Relaxed crystal structures

Ca2MnAlO5 (Ima2), relaxed in PBE:
{"group": "Ima2", "cell": {"a": 15.278, "b": 5.484, "c": 5.24}, "sites": [["Ca", "8c", 0.1126, 0.0289, 0], ["Mn", "4a", 0, 0, 0.4902], ["Al", "4b", 0.25, 0.5713, 0.0288], ["O", "4b", 0.25, 0.6357, 0.3691], ["O", "8c", 0.011, 0.7471, 0.241], ["O", "8c", 0.1497, 0.0684, 0.4547]]}

MnHf2O5 (Cmcm), relaxed in PBE:
{"group": "Cmcm", "cell": {"a": 3.99, "b": 10.479, "c": 10.705}, "sites": [["Mn", "4c", 0, 0.1821, 0.25], ["Hf", "8f", 0, 0.1369, 0.5674], ["O", "4c", 0, 0.7829, 0.25], ["O", "8f", 0, 0.048, 0.1108], ["O", "8f", 0, 0.3087, 0.0601]]}

Mn2Hf3O8 (R-3m), relaxed in PBE:
{"group": "R-3m", "cell": {"a": 6.466, "c": 14.403}, "sites": [["Mn", "6c", 0, 0, 0.1059], ["Hf", "9e", 0.5, 0, 0], ["O", "6c", 0, 0, 0.2559], ["O", "18h", 0.1756, 0.8244, 0.0708]]}

Ca2MnTaO6 (P21/c), relaxed in PBE:
{"group": "P2_1/n", "cell": {"a": 5.514, "b": 5.67, "c": 7.603, "beta": 90.35}, "sites": [["Ca", "4e", 0.9905, 0.0501, 0.2496], ["Mn", "2c", 0, 0.5, 0], ["Ta", "2b", 0.5, 0, 0], ["O", "4e", 0.0859, 0.4735, 0.2436], ["O", "4e", 0.6958, 0.29, 0.0458], ["O", "4e", 0.2078, 0.1968, 0.9547]]}

MnHfTiO5 (Cmc21), relaxed in PBE:
{"group": "Cmc2_1", "cell": {"a": 3.893, "b": 10.185, "c": 10.452}, "sites": [["Mn", "4a", 0, 0.1867, 0], ["Hf", "4a", 0, 0.1343, 0.3126], ["Ti", "4a", 0, 0.136, 0.6789], ["O", "4a", 0, 0.036, 0.1302], ["O", "4a", 0, 0.0579, 0.8521], ["O", "4a", 0, 0.2149, 0.4987], ["O", "4a", 0, 0.3115, 0.1811], ["O", "4a", 0, 0.3115, 0.7989]]}

MnScTaO5 (Cmc21), relaxed in PBE:
{"group": "Cmc2_1", "cell": {"a": 3.913, "b": 10.324, "c": 10.531}, "sites": [["Mn", "4a", 0, 0.1855, 0], ["Sc", "4a", 0, 0.1403, 0.3214], ["Ta", "4a", 0, 0.1314, 0.6888], ["O", "4a", 0, 0.0446, 0.1382], ["O", "4a", 0, 0.0487, 0.8604], ["O", "4a", 0, 0.2167, 0.5137], ["O", "4a", 0, 0.3273, 0.1893], ["O", "4a", 0, 0.2972, 0.8077]]}
